Relaxed crystal structures

Sr3GdAl8 (R3m), relaxed in r2SCAN:
{"group": "R3m", "cell": {"a": 5.773, "c": 28.201}, "sites": [["Sr", "3a", 0, 0, 0], ["Sr", "3a", 0, 0, 0.1246], ["Sr", "3a", 0, 0, 0.4993], ["Gd", "3a", 0, 0, 0.6246], ["Al", "3a", 0, 0, 0.312], ["Al", "3a", 0, 0, 0.8119], ["Al", "9b", 0.166, 0.834, 0.8975], ["Al", "9b", 0.1684, 0.8316, 0.3933]]}

BaSr3Al8 (Pmm2), relaxed in r2SCAN:
{"group": "Pmm2", "cell": {"a": 4.841, "b": 8.068, "c": 7.896}, "sites": [["Ba", "1a", 0, 0, 0.55], ["Sr", "1b", 0, 0.5, 0.4357], ["Sr", "1d", 0.5, 0.5, 0.0409], ["Sr", "1c", 0.5, 0, 0.9411], ["Al", "2g", 0, 0.1806, 0.1461], ["Al", "2g", 0, 0.3257, 0.8295], ["Al", "2h", 0.5, 0.3237, 0.6493], ["Al", "2h", 0.5, 0.1809, 0.3263]]}

Ba3SrAl8 (P4/mmm), relaxed in r2SCAN:
{"group": "P4/mmm", "cell": {"a": 4.556, "c": 16.9}, "sites": [["Ba", "1a", 0, 0, 0], ["Ba", "2h", 0.5, 0.5, 0.3289], ["Sr", "1b", 0, 0, 0.5], ["Al", "2h", 0.5, 0.5, 0.0805], ["Al", "4i", 0, 0.5, 0.1682], ["Al", "2g", 0, 0, 0.2609]]}

Ba3SrAl8 (P4/mmm), relaxed in r2SCAN:
{"group": "P4/mmm", "cell": {"a": 4.513, "c": 17.148}, "sites": [["Sr", "1a", 0, 0, 0], ["Ba", "2h", 0.5, 0.5, 0.3206], ["Ba", "1b", 0, 0, 0.5], ["Al", "2h", 0.5, 0.5, 0.0767], ["Al", "4i", 0, 0.5, 0.1625], ["Al", "2g", 0, 0, 0.2548]]}

BaSr3Al8 (P4mm), relaxed in r2SCAN:
{"group": "P4mm", "cell": {"a": 4.508, "c": 15.995}, "sites": [["Al", "2c", 0.5, 0, 0], ["Al", "1a", 0, 0, 0.099], ["Sr", "1b", 0.5, 0.5, 0.1581], ["Sr", "1a", 0, 0, 0.3308], ["Al", "1b", 0.5, 0.5, 0.3901], ["Al", "2c", 0.5, 0, 0.4891], ["Al", "1a", 0, 0, 0.5871], ["Ba", "1b", 0.5, 0.5, 0.6585], ["Sr", "1a", 0, 0, 0.842], ["Al", "1b", 0.5, 0.5, 0.9006]]}

Ba3MgAl8 (P4/mmm), relaxed in r2SCAN:
{"group": "P4/mmm", "cell": {"a": 4.584, "c": 15.121}, "sites": [["Ba", "1a", 0, 0, 0], ["Ba", "2h", 0.5, 0.5, 0.3635], ["Mg", "1b", 0, 0, 0.5], ["Al", "2h", 0.5, 0.5, 0.0898], ["Al", "4i", 0, 0.5, 0.186], ["Al", "2g", 0, 0, 0.2863]]}

Sr3MgAl8 (P4/mmm), relaxed in r2SCAN:
{"group": "P4/mmm", "cell": {"a": 4.432, "c": 14.881}, "sites": [["Sr", "1a", 0, 0, 0], ["Sr", "2h", 0.5, 0.5, 0.366], ["Mg", "1b", 0, 0, 0.5], ["Al", "2h", 0.5, 0.5, 0.0879], ["Al", "4i", 0, 0.5, 0.1887], ["Al", "2g", 0, 0, 0.2953]]}

Ti3CuAl8 (P4/mmm), relaxed in r2SCAN:
{"group": "P4/mmm", "cell": {"a": 3.946, "c": 11.656}, "sites": [["Ti", "1a", 0, 0, 0], ["Cu", "1c", 0.5, 0.5, 0], ["Al", "4i", 0, 0.5, 0.1561], ["Ti", "2g", 0, 0, 0.3298], ["Al", "2h", 0.5, 0.5, 0.3298], ["Al", "2e", 0, 0.5, 0.5]]}

Ba3MgAl8 (Pmm2), relaxed in r2SCAN:
{"group": "Pmm2", "cell": {"a": 4.644, "b": 4.609, "c": 14.502}, "sites": [["Ba", "1a", 0, 0, 0], ["Al", "1d", 0.5, 0.5, 0.096], ["Mg", "1b", 0, 0.5, 0.203], ["Al", "1c", 0.5, 0, 0.2028], ["Al", "1a", 0, 0, 0.3168], ["Ba", "1d", 0.5, 0.5, 0.3919], ["Al", "1a", 0, 0, 0.5094], ["Ba", "1d", 0.5, 0.5, 0.6297], ["Al", "1a", 0, 0, 0.7036], ["Al", "1b", 0, 0.5, 0.8092], ["Al", "1c", 0.5, 0, 0.8081], ["Al", "1d", 0.5, 0.5, 0.9086]]}

Ba3MgAl8 (R-3m), relaxed in r2SCAN:
{"group": "R-3m", "cell": {"a": 6.085, "c": 27.548}, "sites": [["Ba", "3a", 0, 0, 0], ["Ba", "6c", 0, 0, 0.14], ["Mg", "3b", 0, 0, 0.5], ["Al", "6c", 0, 0, 0.3355], ["Al", "18h", 0.5058, 0.4942, 0.077]]}
